Relaxed crystal structures

Ta2Pd3Se8 (Pbam), relaxed in r2SCAN:
{"group": "Pbam", "cell": {"a": 11.053, "b": 15.456, "c": 3.583}, "sites": [["Pd", "2a", 0, 0, 0], ["Pd", "4g", 0.1406, 0.2782, 0], ["Ta", "4h", 0.2007, 0.8769, 0.5], ["Se", "4g", 0.0322, 0.8434, 0], ["Se", "4g", 0.2223, 0.9996, 0], ["Se", "4h", 0.0679, 0.3759, 0.5], ["Se", "4h", 0.2334, 0.7134, 0.5]]}

Nb2Ni3Se8 (Pbam), relaxed in r2SCAN:
{"group": "Pbam", "cell": {"a": 10.806, "b": 14.935, "c": 3.476}, "sites": [["Ni", "2a", 0, 0, 0], ["Ni", "4g", 0.1497, 0.2707, 0], ["Nb", "4h", 0.1889, 0.8747, 0.5], ["Se", "4g", 0.0134, 0.8441, 0], ["Se", "4g", 0.2146, 0.002, 0], ["Se", "4h", 0.0751, 0.3629, 0.5], ["Se", "4h", 0.231, 0.7076, 0.5]]}
